Relaxed surfaces of ErAl3Ge3 (R-3)

Miller indices refer to the conventional cell with roughly a = 7.2 Å, c = 20.3 Å. A slab's termination, or an adsorbate's site, needn't be the most stable one. Unless it was free, the lattice is the bulk crystal's, which may come from another functional.

A (11-23) slab with Cl added as an adsorbate (18 Al, 1 Cl, 6 Er and 18 Ge atoms), relaxed in RPBE with the first 22 atoms held:
43
Lattice="8.049 0 0 3.278 12.1474 0 0 0 23.671" pbc="T T F"
Al 6.146 11.427 6.695
Al 3.94 3.238 6.85
Al 5.142 7.297 6.865
Ge 4.347 9.688 6.934
Ge 2.045 1.643 6.985
Ge 3.253 5.635 6.975
Ge 8.447 10.736 7.181
Ge 6.274 2.636 7.496
Ge 7.456 6.647 7.522
Er 9.959 8.17 7.532
Er 7.703 0.07 7.57
Al 4.52 0.874 8.338
Al 6.827 9.063 8.324
Al 5.674 4.981 8.423
Al 4.019 9.755 9.544
Al 1.803 1.68 9.582
Al 2.972 5.735 9.565
Ge 1.107 4.059 10.2
Ge 2.214 8.136 10.328
Ge 3.284 12.077 10.369
Er 6.611 2.574 10.575
Er 7.702 6.596 10.596
Ge 4.052 1.041 10.843
Ge 6.263 9.241 10.806
Ge 5.151 5.114 10.971
Al 3.287 3.437 11.631
Al 4.463 7.499 11.6
Al 5.523 11.569 11.63
Al 8.669 4.119 12.77
Al 9.813 8.292 12.836
Al 7.565 0.153 12.873
Ge 6.842 2.52 13.59
Er 6.621 9.119 13.631
Er 4.378 1.027 13.666
Ge 8.052 6.528 13.655
Ge 9.172 10.589 13.955
Ge 2.914 3.502 14.181
Ge 4.218 7.538 14.188
Ge 5.172 11.703 14.196
Al 2.335 5.915 14.345
Al 3.425 9.917 14.502
Al 0.969 1.933 14.862
Cl 0.737 1.878 17.012

A (11-23) slab with Cl added as an adsorbate (18 Al, 1 Cl, 6 Er and 18 Ge atoms), relaxed in RPBE with the first 22 atoms held:
43
Lattice="8.049 0 0 3.278 12.1474 0 0 0 23.671" pbc="T T F"
Al 6.146 11.427 6.695
Al 3.94 3.238 6.85
Al 5.142 7.297 6.865
Ge 4.347 9.688 6.934
Ge 2.045 1.643 6.985
Ge 3.253 5.635 6.975
Ge 8.447 10.736 7.181
Ge 6.274 2.636 7.496
Ge 7.456 6.647 7.522
Er 9.959 8.17 7.532
Er 7.703 0.07 7.57
Al 4.52 0.874 8.338
Al 6.827 9.063 8.324
Al 5.674 4.981 8.423
Al 4.019 9.755 9.544
Al 1.803 1.68 9.582
Al 2.972 5.735 9.565
Ge 1.107 4.059 10.2
Ge 2.214 8.136 10.328
Ge 3.284 12.077 10.369
Er 6.611 2.574 10.575
Er 7.702 6.596 10.596
Ge 6.257 9.249 10.81
Ge 4.079 1.04 10.899
Ge 5.153 5.117 10.976
Al 3.304 3.411 11.617
Al 4.459 7.501 11.604
Al 5.543 11.597 11.647
Al 8.695 4.18 12.737
Al 7.522 0.111 12.845
Al 9.808 8.277 12.817
Ge 6.884 2.542 13.604
Er 6.598 9.115 13.63
Ge 8.023 6.533 13.651
Ge 9.151 10.548 13.897
Er 4.419 1.017 14.151
Ge 2.955 3.579 14.175
Ge 4.208 7.53 14.198
Ge 5.138 11.642 14.221
Al 1.087 1.902 14.42
Al 2.288 5.959 14.39
Al 3.366 9.89 14.554
Cl 4.696 0.959 16.597

A (11-23) slab with OH added as an adsorbate (18 Al, 6 Er, 18 Ge, 1 H and 1 O atoms), relaxed in RPBE with the first 22 atoms held:
44
Lattice="8.049 0 0 3.278 12.1474 0 0 0 23.671" pbc="T T F"
Al 6.146 11.427 6.695
Al 3.94 3.238 6.85
Al 5.142 7.297 6.865
Ge 4.347 9.688 6.934
Ge 2.045 1.643 6.985
Ge 3.253 5.635 6.975
Ge 8.447 10.736 7.181
Ge 6.274 2.636 7.496
Ge 7.456 6.647 7.522
Er 9.959 8.17 7.532
Er 7.703 0.07 7.57
Al 4.52 0.874 8.338
Al 6.827 9.063 8.324
Al 5.674 4.981 8.423
Al 4.019 9.755 9.544
Al 1.803 1.68 9.582
Al 2.972 5.735 9.565
Ge 1.107 4.059 10.2
Ge 2.214 8.136 10.328
Ge 3.284 12.077 10.369
Er 6.611 2.574 10.575
Er 7.702 6.596 10.596
Ge 4.052 1.04 10.837
Ge 6.264 9.241 10.803
Ge 5.153 5.115 10.97
Al 3.293 3.438 11.624
Al 4.466 7.5 11.598
Al 5.525 11.568 11.629
Al 8.67 4.115 12.774
Al 9.817 8.294 12.837
Al 7.577 0.161 12.88
Ge 6.839 2.522 13.594
Er 6.627 9.12 13.624
Er 4.376 1.025 13.655
Ge 8.058 6.527 13.656
Ge 9.177 10.593 13.952
Ge 2.918 3.501 14.166
Ge 4.224 7.544 14.188
Ge 5.178 11.708 14.194
Al 2.347 5.914 14.332
Al 3.433 9.924 14.496
Al 0.967 1.945 14.894
O 0.864 1.918 16.636
H 8.055 2.069 17.056

A (11-23) slab (18 Al, 6 Er and 18 Ge atoms), relaxed in RPBE with the first 22 atoms held:
42
Lattice="8.049 0 0 3.278 12.1474 0 0 0 23.671" pbc="T T F"
Al 6.146 11.427 6.695
Al 3.94 3.238 6.85
Al 5.142 7.297 6.865
Ge 4.347 9.688 6.934
Ge 2.045 1.643 6.985
Ge 3.253 5.635 6.975
Ge 8.447 10.736 7.181
Ge 6.274 2.636 7.496
Ge 7.456 6.647 7.522
Er 9.959 8.17 7.532
Er 7.703 0.07 7.57
Al 4.52 0.874 8.338
Al 6.827 9.063 8.324
Al 5.674 4.981 8.423
Al 4.019 9.755 9.544
Al 1.803 1.68 9.582
Al 2.972 5.735 9.565
Ge 1.107 4.059 10.2
Ge 2.214 8.136 10.328
Ge 3.284 12.077 10.369
Er 6.611 2.574 10.575
Er 7.702 6.596 10.596
Ge 4.048 1.035 10.841
Ge 6.255 9.24 10.801
Ge 5.157 5.11 10.97
Al 3.293 3.434 11.601
Al 4.46 7.489 11.586
Al 5.521 11.561 11.627
Al 8.643 4.187 12.745
Al 7.493 0.109 12.848
Al 9.794 8.293 12.829
Er 4.358 1.002 13.637
Ge 6.858 2.524 13.646
Er 6.612 9.099 13.598
Ge 8.039 6.529 13.669
Ge 9.148 10.581 13.987
Ge 3.011 3.536 14.189
Ge 4.218 7.524 14.185
Ge 5.195 11.633 14.242
Al 1.125 1.876 14.295
Al 2.324 5.931 14.321
Al 3.398 9.888 14.473

A (11-23) slab (24 Al, 8 Er and 24 Ge atoms), relaxed in r2SCAN:
56
Lattice="7.9555 0 0 3.2196 11.9714 0 0 0 26.7164" pbc="T T F"
Al 6.106 11.232 7.946
Al 3.906 3.182 8.04
Al 5.112 7.21 8.067
Ge 2.086 1.58 8.25
Ge 3.28 5.558 8.202
Ge 4.321 9.545 8.287
Ge 8.358 10.57 8.498
Ge 6.183 2.577 8.729
Er 7.641 0.078 8.779
Ge 7.372 6.594 8.754
Er 9.853 8.048 8.761
Al 4.482 0.858 9.593
Al 5.637 4.907 9.563
Al 6.745 8.94 9.613
Al 2.96 5.609 10.734
Al 1.858 1.643 10.799
Al 3.983 9.613 10.854
Ge 1.153 3.978 11.422
Ge 2.22 7.946 11.532
Ge 3.28 11.935 11.539
Er 6.562 2.511 11.726
Er 7.624 6.489 11.732
Ge 4.066 1.008 12.078
Ge 5.144 5.019 12.074
Ge 6.212 9.069 12.065
Al 3.357 3.366 12.706
Al 4.472 7.332 12.717
Al 5.521 11.373 12.798
Al 8.687 4.062 13.919
Al 7.632 0.098 14.011
Al 9.736 8.103 14
Ge 6.922 2.456 14.638
Ge 9.064 10.415 14.642
Ge 7.996 6.365 14.651
Er 4.426 0.952 14.991
Er 6.584 8.946 14.984
Ge 2.972 3.499 15.178
Ge 4.033 7.489 15.185
Ge 5.1 11.457 15.294
Al 1.175 1.82 15.917
Al 2.27 5.822 15.863
Al 3.292 9.825 15.982
Al 6.507 2.606 17.124
Al 7.463 6.494 17.104
Al 8.571 10.528 17.154
Er 3.347 3.385 17.937
Ge 4.806 0.886 17.987
Er 4.355 7.387 17.956
Ge 6.836 8.841 17.962
Ge 5.85 4.865 18.218
Ge 1.931 5.89 18.429
Ge 0.946 1.884 18.467
Ge 2.972 9.877 18.515
Al 9.096 8.225 18.65
Al 7.082 0.282 18.677
Al 8.102 4.203 18.77

A (0001) slab (12 Al, 4 Er and 12 Ge atoms), relaxed in r2SCAN:
28
Lattice="7.1573 0 0 -3.5786 6.1984 0 0 0 28.8571" pbc="T T F"
Er 0 0 8.096
Ge 2.449 0.022 9.242
Ge 5.914 2.11 9.242
Ge 2.373 4.067 9.242
Al 1.163 2.06 10.116
Al -2.376 4.161 10.116
Al 1.213 6.176 10.116
Al -1.181 2.054 11.918
Al 2.39 4.148 11.918
Al -1.209 6.195 11.918
Ge 4.747 0.02 12.752
Ge 1.222 2.077 12.752
Ge 4.767 4.101 12.752
Er 0 0 14.396
Er 0 4.132 14.461
Ge 2.391 0.031 16.105
Ge 5.935 2.055 16.105
Ge 2.41 4.112 16.105
Al 1.181 2.078 16.939
Al -2.37 4.136 16.939
Al 1.188 6.182 16.939
Al -1.163 2.072 18.741
Al 2.365 4.155 18.741
Al -1.202 6.169 18.741
Ge 4.784 0.066 19.615
Ge 1.244 2.023 19.615
Ge 4.709 4.11 19.615
Er 0 4.132 20.761

A (10-11) slab (12 Al, 4 Er and 12 Ge atoms), relaxed in r2SCAN:
28
Lattice="7.1573 0 0 -3.5786 7.1052 0 0 0 26.1871" pbc="T T F"
Ge 1.213 0.944 7.543
Al 6.073 0.221 8.176
Ge 2.289 4.854 8.478
Al -2.537 5.779 8.542
Er 0.088 3.064 9.21
Ge 4.703 1.644 9.624
Al 2.332 0.812 9.837
Al 1.233 6.175 10.41
Ge -1.135 5.37 10.597
Er 3.582 3.88 11.065
Ge 1.201 2.22 11.656
Al 5.972 1.452 11.839
Al -2.363 6.793 12.317
Ge 2.381 6.058 12.635
Ge 4.776 2.849 13.552
Al 2.363 2.114 13.87
Al 4.764 0.351 14.349
Ge -1.201 6.687 14.531
Er 3.576 5.027 15.122
Ge 1.135 3.538 15.59
Al -1.233 2.732 15.777
Al 1.246 0.99 16.35
Ge 6.033 0.158 16.563
Er -0.088 5.843 16.977
Al 2.537 3.128 17.645
Ge 4.868 4.054 17.709
Al 4.663 1.581 18.011
Ge 2.365 0.858 18.644

A (11-26) slab (30 Al, 10 Er and 30 Ge atoms), relaxed in r2SCAN:
70
Lattice="10.7013 0 0 -4.787 11.4352 0 0 0 27.5888" pbc="T T F"
Ge 2.841 3.396 7.942
Er 0.404 4.615 7.877
Ge 1.119 7.214 7.949
Ge -0.526 10.996 7.918
Al 1.504 9.647 8.057
Al 4.816 1.913 8.162
Al 3.197 5.862 8.258
Ge 3.459 10.362 9.311
Ge 6.649 2.751 9.591
Ge 5.067 6.604 9.637
Al 6.075 0.232 9.952
Al 4.595 4.145 10.016
Al 2.912 7.984 10.027
Al 1.754 2.955 10.229
Al 0.018 6.764 10.229
Al -1.49 10.544 10.197
Er 9.12 1.497 10.278
Er 6.02 9.245 10.289
Ge 1.154 0.499 10.435
Ge -0.469 4.25 10.443
Ge -2.066 8.092 10.412
Ge 1.677 7.471 12.148
Ge 3.339 3.618 12.183
Ge 0.189 11.23 12.182
Al 2.866 1.149 12.345
Al 1.26 4.994 12.348
Al -0.446 8.823 12.38
Er 4.383 6.305 12.549
Er 5.992 2.5 12.551
Al 0.074 0.019 12.723
Al -1.566 3.874 12.701
Al -3.048 7.658 12.694
Ge 7.065 5.219 12.912
Ge 8.668 1.376 13.028
Ge 5.485 9.01 13.039
Ge 1.755 0.747 14.561
Ge 0.152 4.549 14.55
Ge -1.428 8.339 14.677
Al -0.352 2.105 14.866
Al -2.017 5.901 14.895
Al -3.499 9.685 14.888
Er 1.253 7.254 15.04
Er -0.356 11.059 15.038
Al 7.558 0.974 15.244
Al 6.083 4.736 15.209
Al 4.377 8.565 15.241
Ge 5.447 2.329 15.406
Ge 3.959 6.088 15.441
Ge 2.297 9.941 15.405
Ge 6.106 9.309 17.146
Ge 9.27 1.624 17.154
Ge 7.703 5.467 17.177
Er 1.303 0.626 17.311
Er -0.384 4.314 17.3
Al 7.127 3.015 17.392
Al 5.619 6.795 17.36
Al 3.882 10.604 17.36
Al 4.348 1.891 17.637
Al 2.725 5.575 17.562
Al 1.042 9.413 17.573
Ge 0.569 6.955 17.952
Ge -1.013 10.808 17.997
Ge 2.177 3.197 18.277
Al 2.439 7.696 19.331
Al 5.607 0.211 19.427
Al 4.133 3.912 19.532
Ge 4.518 6.345 19.64
Ge 2.796 10.163 19.647
Ge 6.163 2.563 19.671
Er 5.233 8.944 19.712
